Relaxed surfaces of GaSe (R3m)

Miller indices refer to the conventional cell with roughly a = 3.8 Å, c = 26.1 Å. A slab's termination, or an adsorbate's site, needn't be the most stable one. Unless it was free, the lattice is the bulk crystal's, which may come from another functional.

A (0001) slab (4 Ga and 4 Se atoms), relaxed in r2SCAN+rVV10 with the first 4 atoms held:
8
Lattice="3.7339 0 0 -1.8669 3.2336 0 0 0 26.5305" pbc="T T F"
Ga 0 2.156 10.552
Se 0 0 11.706
Se 0 2.156 14.825
Ga 1.867 1.078 15.977
Se 0 0 6.954
Ga 0 2.156 8.12
Ga 1.867 1.078 18.409
Se 0 2.156 19.576

A (0001) slab (6 Ga and 6 Se atoms), relaxed in r2SCAN+rVV10 with the first 4 atoms held:
12
Lattice="3.7339 0 0 -1.8669 3.2336 0 0 0 34.3851" pbc="T T F"
Se 0 2.156 14.825
Ga 1.867 1.078 15.977
Ga 1.867 1.078 18.406
Se 0 2.156 19.56
Se 0 0 6.761
Ga 0 2.156 7.927
Ga 0 2.156 10.359
Se 0 0 11.525
Se 1.867 1.078 22.86
Ga 0 0 24.026
Ga 0 0 26.458
Se 1.867 1.078 27.624
